Relaxed surfaces of MnRe7B16 (Pmma)

Miller indices refer to the conventional cell with roughly a = 7.4 Å, b = 2.9 Å, c = 20.0 Å. A slab's termination, or an adsorbate's site, needn't be the most stable one. Unless it was free, the lattice is the bulk crystal's, which may come from another functional.

A (001) slab (32 B, 2 Mn and 14 Re atoms), relaxed in RPBE:
48
Lattice="2.9125 0 0 0 7.4714 0 0 0 33.0216" pbc="T T F"
B 0 0.274 7.437
B 0 3.462 7.437
Mn 0 5.604 7.478
B 1.456 4.156 7.982
B 1.456 7.051 7.982
Re 1.456 1.868 8.051
B 1.456 0.346 9.738
B 1.456 3.39 9.738
Re 1.456 5.604 9.759
Re 0 1.868 10.565
B 0 4.094 10.591
B 0 7.113 10.591
B 0 0.36 12.276
B 0 3.376 12.276
Re 0 5.604 12.291
Re 1.456 1.868 13.123
B 1.456 4.093 13.13
B 1.456 7.114 13.13
B 1.456 0.359 14.816
B 1.456 3.376 14.816
Re 1.456 5.604 14.818
Re 0 1.868 15.661
B 0 4.094 15.667
B 0 7.113 15.667
B 0 0.358 17.355
B 0 3.377 17.355
Re 0 5.604 17.36
Re 1.456 1.868 18.204
B 1.456 4.095 18.206
B 1.456 7.112 18.206
B 1.456 0.358 19.892
B 1.456 3.378 19.892
Re 1.456 5.604 19.899
Re 0 1.868 20.73
B 0 4.096 20.746
B 0 7.111 20.746
B 0 0.359 22.43
B 0 3.377 22.43
Re 0 5.604 22.456
Re 1.456 1.868 23.263
B 1.456 4.082 23.284
B 1.456 7.125 23.284
B 1.456 0.421 25.039
B 1.456 3.315 25.039
Re 1.456 5.604 24.971
Mn 0 1.868 25.544
B 0 4.009 25.585
B 0 7.198 25.585

A (001) slab with C added as an adsorbate (64 B, 1 C, 4 Mn and 28 Re atoms), relaxed in RPBE with the first 72 atoms held:
97
Lattice="5.8251 0 0 0 7.4714 0 0 0 33.0216" pbc="T T F"
B 0 0.274 6.187
B 2.913 0.274 6.187
B 0 3.462 6.187
B 2.913 3.462 6.187
Mn 0 5.604 6.228
Mn 2.913 5.604 6.228
B 1.456 4.156 6.732
B 4.369 4.156 6.732
B 1.456 7.051 6.732
B 4.369 7.051 6.732
Re 1.456 1.868 6.801
Re 4.369 1.868 6.801
B 1.456 0.346 8.488
B 4.369 0.346 8.488
B 1.456 3.39 8.488
B 4.369 3.39 8.488
Re 1.456 5.604 8.509
Re 4.369 5.604 8.509
Re 0 1.868 9.315
Re 2.913 1.868 9.315
B 0 4.094 9.341
B 2.913 4.094 9.341
B 0 7.113 9.341
B 2.913 7.113 9.341
B 0 0.36 11.026
B 2.913 0.36 11.026
B 0 3.376 11.026
B 2.913 3.376 11.026
Re 0 5.604 11.041
Re 2.913 5.604 11.041
Re 1.456 1.868 11.873
Re 4.369 1.868 11.873
B 1.456 4.093 11.88
B 4.369 4.093 11.88
B 1.456 7.114 11.88
B 4.369 7.114 11.88
B 1.456 0.359 13.566
B 4.369 0.359 13.566
B 1.456 3.376 13.566
B 4.369 3.376 13.566
Re 1.456 5.604 13.568
Re 4.369 5.604 13.568
Re 0 1.868 14.411
Re 2.913 1.868 14.411
B 0 4.094 14.417
B 2.913 4.094 14.417
B 0 7.113 14.417
B 2.913 7.113 14.417
B 0 0.358 16.105
B 2.913 0.358 16.105
B 0 3.377 16.105
B 2.913 3.377 16.105
Re 0 5.604 16.11
Re 2.913 5.604 16.11
Re 1.456 1.868 16.954
Re 4.369 1.868 16.954
B 1.456 4.095 16.956
B 4.369 4.095 16.956
B 1.456 7.112 16.956
B 4.369 7.112 16.956
B 1.456 0.358 18.642
B 4.369 0.358 18.642
B 1.456 3.378 18.642
B 4.369 3.378 18.642
Re 1.456 5.604 18.649
Re 4.369 5.604 18.649
Re 0 1.868 19.48
Re 2.913 1.868 19.48
B 0 4.096 19.496
B 2.913 4.096 19.496
B 0 7.111 19.496
B 2.913 7.111 19.496
B 0 0.357 21.187
B 2.913 0.36 21.184
B 0 3.379 21.187
B 2.913 3.375 21.184
Re 0 5.603 21.195
Re 2.913 5.603 21.165
Re 1.436 1.868 22.043
Re 4.389 1.868 22.043
B 1.462 4.08 22.034
B 4.364 4.08 22.034
B 1.462 7.127 22.034
B 4.364 7.127 22.034
Re 1.521 5.603 23.677
Re 4.304 5.603 23.677
B 1.409 0.402 23.812
B 4.416 0.402 23.813
B 1.409 3.333 23.812
B 4.416 3.333 23.813
Mn 2.912 1.867 24.286
B 2.913 3.975 24.294
B 2.913 7.232 24.294
Mn 0 1.867 24.391
B 0 4.153 24.655
B 0 7.054 24.655
C 0 5.603 25.209

A (001) slab (64 B, 4 Mn and 28 Re atoms), relaxed in RPBE with the first 72 atoms held:
96
Lattice="5.8251 0 0 0 7.4714 0 0 0 33.0216" pbc="T T F"
B 0 0.274 6.187
B 2.913 0.274 6.187
B 0 3.462 6.187
B 2.913 3.462 6.187
Mn 0 5.604 6.228
Mn 2.913 5.604 6.228
B 1.456 4.156 6.732
B 4.369 4.156 6.732
B 1.456 7.051 6.732
B 4.369 7.051 6.732
Re 1.456 1.868 6.801
Re 4.369 1.868 6.801
B 1.456 0.346 8.488
B 4.369 0.346 8.488
B 1.456 3.39 8.488
B 4.369 3.39 8.488
Re 1.456 5.604 8.509
Re 4.369 5.604 8.509
Re 0 1.868 9.315
Re 2.913 1.868 9.315
B 0 4.094 9.341
B 2.913 4.094 9.341
B 0 7.113 9.341
B 2.913 7.113 9.341
B 0 0.36 11.026
B 2.913 0.36 11.026
B 0 3.376 11.026
B 2.913 3.376 11.026
Re 0 5.604 11.041
Re 2.913 5.604 11.041
Re 1.456 1.868 11.873
Re 4.369 1.868 11.873
B 1.456 4.093 11.88
B 4.369 4.093 11.88
B 1.456 7.114 11.88
B 4.369 7.114 11.88
B 1.456 0.359 13.566
B 4.369 0.359 13.566
B 1.456 3.376 13.566
B 4.369 3.376 13.566
Re 1.456 5.604 13.568
Re 4.369 5.604 13.568
Re 0 1.868 14.411
Re 2.913 1.868 14.411
B 0 4.094 14.417
B 2.913 4.094 14.417
B 0 7.113 14.417
B 2.913 7.113 14.417
B 0 0.358 16.105
B 2.913 0.358 16.105
B 0 3.377 16.105
B 2.913 3.377 16.105
Re 0 5.604 16.11
Re 2.913 5.604 16.11
Re 1.456 1.868 16.954
Re 4.369 1.868 16.954
B 1.456 4.095 16.956
B 4.369 4.095 16.956
B 1.456 7.112 16.956
B 4.369 7.112 16.956
B 1.456 0.358 18.642
B 4.369 0.358 18.642
B 1.456 3.378 18.642
B 4.369 3.378 18.642
Re 1.456 5.604 18.649
Re 4.369 5.604 18.649
Re 0 1.868 19.48
Re 2.913 1.868 19.48
B 0 4.096 19.496
B 2.913 4.096 19.496
B 0 7.111 19.496
B 2.913 7.111 19.496
B 0 0.358 21.181
B 2.913 0.358 21.181
B 0 3.378 21.181
B 2.913 3.378 21.181
Re 0 5.604 21.207
Re 2.913 5.604 21.207
Re 1.455 1.868 22.014
Re 4.37 1.868 22.014
B 1.456 4.082 22.034
B 4.369 4.082 22.034
B 1.456 7.126 22.034
B 4.369 7.126 22.034
Re 1.456 5.604 23.72
Re 4.37 5.604 23.72
B 1.456 0.422 23.79
B 4.369 0.422 23.79
B 1.456 3.314 23.79
B 4.369 3.314 23.79
Mn 0 1.868 24.294
Mn 2.912 1.868 24.294
B 0 4.008 24.336
B 2.913 4.009 24.334
B 0 7.2 24.337
B 2.913 7.199 24.335

A (001) slab with O added as an adsorbate (64 B, 4 Mn, 1 O and 28 Re atoms), relaxed in RPBE with the first 72 atoms held:
97
Lattice="5.8251 0 0 0 7.4714 0 0 0 33.0216" pbc="T T F"
B 0 0.274 6.187
B 2.913 0.274 6.187
B 0 3.462 6.187
B 2.913 3.462 6.187
Mn 0 5.604 6.228
Mn 2.913 5.604 6.228
B 1.456 4.156 6.732
B 4.369 4.156 6.732
B 1.456 7.051 6.732
B 4.369 7.051 6.732
Re 1.456 1.868 6.801
Re 4.369 1.868 6.801
B 1.456 0.346 8.488
B 4.369 0.346 8.488
B 1.456 3.39 8.488
B 4.369 3.39 8.488
Re 1.456 5.604 8.509
Re 4.369 5.604 8.509
Re 0 1.868 9.315
Re 2.913 1.868 9.315
B 0 4.094 9.341
B 2.913 4.094 9.341
B 0 7.113 9.341
B 2.913 7.113 9.341
B 0 0.36 11.026
B 2.913 0.36 11.026
B 0 3.376 11.026
B 2.913 3.376 11.026
Re 0 5.604 11.041
Re 2.913 5.604 11.041
Re 1.456 1.868 11.873
Re 4.369 1.868 11.873
B 1.456 4.093 11.88
B 4.369 4.093 11.88
B 1.456 7.114 11.88
B 4.369 7.114 11.88
B 1.456 0.359 13.566
B 4.369 0.359 13.566
B 1.456 3.376 13.566
B 4.369 3.376 13.566
Re 1.456 5.604 13.568
Re 4.369 5.604 13.568
Re 0 1.868 14.411
Re 2.913 1.868 14.411
B 0 4.094 14.417
B 2.913 4.094 14.417
B 0 7.113 14.417
B 2.913 7.113 14.417
B 0 0.358 16.105
B 2.913 0.358 16.105
B 0 3.377 16.105
B 2.913 3.377 16.105
Re 0 5.604 16.11
Re 2.913 5.604 16.11
Re 1.456 1.868 16.954
Re 4.369 1.868 16.954
B 1.456 4.095 16.956
B 4.369 4.095 16.956
B 1.456 7.112 16.956
B 4.369 7.112 16.956
B 1.456 0.358 18.642
B 4.369 0.358 18.642
B 1.456 3.378 18.642
B 4.369 3.378 18.642
Re 1.456 5.604 18.649
Re 4.369 5.604 18.649
Re 0 1.868 19.48
Re 2.913 1.868 19.48
B 0 4.096 19.496
B 2.913 4.096 19.496
B 0 7.111 19.496
B 2.913 7.111 19.496
B 0 0.358 21.181
B 2.913 0.357 21.185
B 0 3.378 21.173
B 2.913 3.379 21.173
Re 0 5.605 21.208
Re 2.913 5.606 21.208
Re 1.452 1.871 22.009
Re 4.373 1.871 22.009
B 1.452 4.088 22.032
B 4.373 4.088 22.032
B 1.452 7.125 22.035
B 4.373 7.125 22.035
B 1.442 3.326 23.695
B 4.383 3.326 23.695
Re 1.469 5.602 23.731
Re 4.357 5.602 23.732
B 1.447 0.433 23.798
B 4.378 0.433 23.798
Mn 2.913 1.881 24.269
B 2.913 3.976 24.327
B 0 7.158 24.329
B 2.913 7.19 24.309
Mn 0 1.886 24.393
B 0 3.984 24.67
O 0 3.18 25.794

A (001) slab with O added as an adsorbate (64 B, 4 Mn, 1 O and 28 Re atoms), relaxed in RPBE with the first 72 atoms held:
97
Lattice="5.8251 0 0 0 7.4714 0 0 0 33.0216" pbc="T T F"
B 0 0.274 6.187
B 2.913 0.274 6.187
B 0 3.462 6.187
B 2.913 3.462 6.187
Mn 0 5.604 6.228
Mn 2.913 5.604 6.228
B 1.456 4.156 6.732
B 4.369 4.156 6.732
B 1.456 7.051 6.732
B 4.369 7.051 6.732
Re 1.456 1.868 6.801
Re 4.369 1.868 6.801
B 1.456 0.346 8.488
B 4.369 0.346 8.488
B 1.456 3.39 8.488
B 4.369 3.39 8.488
Re 1.456 5.604 8.509
Re 4.369 5.604 8.509
Re 0 1.868 9.315
Re 2.913 1.868 9.315
B 0 4.094 9.341
B 2.913 4.094 9.341
B 0 7.113 9.341
B 2.913 7.113 9.341
B 0 0.36 11.026
B 2.913 0.36 11.026
B 0 3.376 11.026
B 2.913 3.376 11.026
Re 0 5.604 11.041
Re 2.913 5.604 11.041
Re 1.456 1.868 11.873
Re 4.369 1.868 11.873
B 1.456 4.093 11.88
B 4.369 4.093 11.88
B 1.456 7.114 11.88
B 4.369 7.114 11.88
B 1.456 0.359 13.566
B 4.369 0.359 13.566
B 1.456 3.376 13.566
B 4.369 3.376 13.566
Re 1.456 5.604 13.568
Re 4.369 5.604 13.568
Re 0 1.868 14.411
Re 2.913 1.868 14.411
B 0 4.094 14.417
B 2.913 4.094 14.417
B 0 7.113 14.417
B 2.913 7.113 14.417
B 0 0.358 16.105
B 2.913 0.358 16.105
B 0 3.377 16.105
B 2.913 3.377 16.105
Re 0 5.604 16.11
Re 2.913 5.604 16.11
Re 1.456 1.868 16.954
Re 4.369 1.868 16.954
B 1.456 4.095 16.956
B 4.369 4.095 16.956
B 1.456 7.112 16.956
B 4.369 7.112 16.956
B 1.456 0.358 18.642
B 4.369 0.358 18.642
B 1.456 3.378 18.642
B 4.369 3.378 18.642
Re 1.456 5.604 18.649
Re 4.369 5.604 18.649
Re 0 1.868 19.48
Re 2.913 1.868 19.48
B 0 4.096 19.496
B 2.913 4.096 19.496
B 0 7.111 19.496
B 2.913 7.111 19.496
B 2.926 0.367 21.177
B 5.812 0.367 21.177
B 2.926 3.369 21.176
B 5.812 3.369 21.176
Re 2.92 5.604 21.195
Re 5.817 5.604 21.195
Re 1.456 1.868 21.988
Re 4.369 1.868 22.04
B 1.456 4.085 21.984
B 4.369 4.082 22.045
B 1.456 7.122 21.984
B 4.369 7.125 22.045
B 1.456 0.361 23.665
B 1.456 3.374 23.666
Re 1.456 5.604 23.692
Re 4.369 5.604 23.713
B 4.369 0.461 23.862
B 4.369 3.274 23.862
B 0.005 4.037 24.315
B 2.908 4.037 24.315
B 0.005 7.17 24.315
B 2.908 7.17 24.315
Mn 0.198 1.868 24.436
Mn 2.715 1.868 24.436
O 1.456 1.868 25.719
